Relaxed surfaces of Sb4Se5Te (P21)

Miller indices refer to the conventional cell with roughly a = 13.3 Å, b = 10.3 Å, c = 4.3 Å, beta = 90.4°. A slab's termination, or an adsorbate's site, needn't be the most stable one. Unless it was free, the lattice is the bulk crystal's, which may come from another functional.

A (010) slab (8 Sb, 10 Se and 2 Te atoms), relaxed in r2SCAN+rVV10 with the first 10 atoms held:
20
Lattice="4.3202 0 0 0.1309 13.2785 0 0 0 22.6895" pbc="T T F"
Te 1.101 4.936 9.36
Sb 1.528 0.116 9.469
Sb 1.639 9.84 9.58
Se 3.272 1.929 10.229
Se 3.318 7.95 10.399
Se 3.351 12.061 12.29
Se 3.275 4.581 12.474
Sb 0.757 10.189 13.12
Sb 0.722 6.395 13.195
Se 1.231 1.719 13.464
Se 1.13 1.188 7.151
Se 1.148 8.736 7.311
Sb 3.73 3.027 7.948
Sb 3.751 6.88 8.083
Se 3.214 11.548 8.334
Te 3.368 8.356 14.515
Sb 2.915 13.174 14.577
Sb 2.797 3.488 14.747
Se 1.219 11.322 15.384
Se 1.11 5.344 15.532

A (101) slab (24 Sb, 30 Se and 6 Te atoms), relaxed in r2SCAN+rVV10 with the first 20 atoms held:
60
Lattice="10.3008 0 0 0 14.0047 0 0 0 25.518" pbc="T T F"
Te 3.121 5.03 11.236
Se 9.31 5.412 11.33
Se 2.074 11.983 11.331
Se 6.051 12.5 11.367
Sb 6.955 6.293 12.059
Sb 8.38 13.409 12.123
Se 3.989 1.496 12.318
Sb 1.73 2.731 12.286
Sb 3.34 9.851 12.284
Se 1.084 8.62 12.36
Sb 8.491 2.78 13.234
Se 6.234 4.011 13.158
Sb 6.88 9.901 13.232
Se 9.14 11.135 13.2
Sb 3.23 13.227 13.395
Sb 1.805 6.338 13.459
Se 0.9 0.131 14.151
Se 7.224 0.648 14.187
Se 4.16 7.22 14.188
Te 8.271 7.601 14.282
Te 3.159 6.546 7.179
Se 9.691 6.713 7.422
Se 1.986 13.453 7.408
Se 5.775 13.683 7.507
Se 3.954 2.915 7.738
Se 1.099 10.038 7.748
Sb 7.426 7.689 8.029
Sb 7.987 0.758 8.071
Sb 2.029 4.375 8.492
Sb 2.996 11.434 8.631
Se 6.332 5.502 9.016
Sb 3.424 0.795 9.13
Sb 1.512 7.847 9.072
Sb 6.795 11.318 9.15
Se 9.054 12.585 9.119
Sb 8.549 4.17 9.152
Se 0.974 1.669 10.024
Se 7.143 2.116 10.144
Se 4.071 8.744 10.071
Te 8.38 9.088 10.286
Te 3.229 3.544 15.232
Se 9.221 3.887 15.447
Se 1.993 10.515 15.374
Se 6.125 10.963 15.494
Se 3.904 0.046 16.399
Sb 1.645 1.314 16.368
Sb 6.663 4.785 16.446
Sb 3.398 8.462 16.366
Sb 8.574 11.836 16.388
Se 1.182 7.13 16.502
Sb 8.146 1.197 16.887
Sb 7.179 8.256 17.026
Sb 2.837 11.874 17.447
Sb 2.275 4.943 17.489
Se 6.25 2.593 17.77
Se 9.105 9.717 17.78
Se 0.625 12.953 18.011
Se 4.541 5.918 18.096
Se 7.137 13.183 18.11
Te 8.31 6.085 18.339

A (120) slab (24 Sb, 30 Se and 6 Te atoms), relaxed in r2SCAN+rVV10 with the first 40 atoms held:
60
Lattice="4.3202 0 0 0.2619 28.4847 0 0 0 32.9809" pbc="T T F"
Se 1.231 15.703 11.942
Sb 3.825 17.749 12.038
Se 3.449 23.159 12.546
Te 1.232 19.973 12.667
Se 3.482 27.675 12.823
Se 1.231 2.353 12.855
Sb 2.812 4.413 13.414
Se 1.133 6.472 13.494
Se 3.221 13.389 14.098
Se 1.176 10.364 14.21
Sb 0.888 26.229 14.273
Sb 1.659 15.519 14.512
Sb 2.792 1.06 14.596
Se 3.403 17.484 14.564
Sb 3.729 8.932 15.538
Se 3.406 20.768 15.699
Sb 0.853 22.72 15.714
Sb 1.639 12.245 15.9
Se 1.31 28.128 15.96
Te 3.481 25.011 16.237
Se 1.1 3.324 16.744
Sb 3.695 5.369 16.84
Se 3.318 10.779 17.348
Te 1.101 7.593 17.469
Se 3.351 15.295 17.624
Se 1.362 18.458 17.656
Sb 2.943 20.518 18.215
Se 1.264 22.577 18.296
Se 3.09 1.009 18.9
Se 1.307 26.468 19.012
Sb 0.757 13.85 19.075
Sb 1.528 3.139 19.314
Se 3.272 5.104 19.366
Sb 2.923 17.164 19.398
Sb 3.86 25.037 20.34
Se 3.275 8.388 20.5
Sb 0.722 10.34 20.516
Sb 1.77 28.35 20.702
Se 1.179 15.749 20.762
Te 3.35 12.631 21.039
Se 1.138 0.141 7.241
Sb 3.535 2.18 7.599
Te 1.123 4.349 8.072
Se 3.36 25.868 9.261
Se 1.322 22.793 9.353
Sb 1.745 28.044 9.714
Se 3.331 1.431 10.051
Sb 1.009 6.195 10.651
Se 3.196 4.63 10.814
Sb 3.918 21.368 10.755
Sb 1.818 24.696 11.011
Se 3.433 26.806 22.144
Se 3.097 2.735 22.203
Se 1.147 6.129 22.366
Sb 2.761 8.136 23.008
Se 1.111 10.198 23.066
Sb 2.736 4.587 23.915
Sb 0.883 1.182 24.038
Se 0.955 3.346 25.439
Te 3.09 0.03 25.562

A (111) slab (24 Sb, 30 Se and 6 Te atoms), relaxed in r2SCAN+rVV10 with the first 26 atoms held:
60
Lattice="11.17 0 0 1.7216 13.8985 0 0 0 26.9242" pbc="T T F"
Te 4.974 5.836 11.245
Sb 10.588 4.257 11.279
Se 3.125 9.683 11.537
Se 12.226 12.473 11.488
Se 8.809 2.329 11.697
Sb 3.024 3.761 11.707
Te 10.594 9.114 12.172
Sb 5.385 10.643 12.3
Se 8.547 12.921 12.449
Se 4.945 2.279 12.571
Sb 3.106 7.385 12.824
Se 1.256 1.36 13.133
Sb 3.569 0.158 13.291
Sb 8.364 6.689 13.426
Se 10.695 5.512 13.619
Sb 10.53 13.591 14.012
Se 7.016 4.556 14.181
Se 5.119 8.024 14.371
Sb 8.308 10.331 14.488
Se 3.158 11.684 14.753
Sb 8.917 3.081 15.085
Te 3.304 4.66 15.051
Se 1.454 8.506 15.343
Se 10.555 11.296 15.294
Se 7.138 1.153 15.503
Sb 1.353 2.584 15.513
Se 4.612 0.254 7.273
Te 6.596 7.118 7.424
Se 4.82 10.869 7.521
Se 6.666 3.514 8.31
Sb 4.756 5.182 8.33
Sb 6.573 12.148 8.808
Se 9.964 13.895 8.764
Sb 4.827 8.687 8.956
Se 3.035 2.671 9.34
Sb 5.442 1.523 9.426
Sb 10.445 7.713 9.744
Sb 10.224 0.815 10.093
Se 1.435 6.473 10.111
Se 8.723 5.801 10.399
Se 6.794 9.248 10.57
Sb 9.933 11.631 10.616
Se 4.767 12.837 10.809
Te 8.99 7.959 16.064
Sb 3.756 9.378 16.17
Se 6.868 11.678 16.246
Se 3.282 1.048 16.27
Se 10.628 0.418 16.666
Sb 1.743 6.288 16.763
Sb 3.31 13.007 16.965
Sb 6.461 5.417 17.329
Se 8.902 4.245 17.406
Sb 8.801 12.252 17.87
Se 3.769 7.022 18.077
Sb 6.993 8.793 18.097
Sb 7.144 1.727 18.329
Se 5.235 3.369 18.355
Se 7.174 13.839 19.149
Se 8.727 10.129 19.379
Te 7.3 6.624 19.76
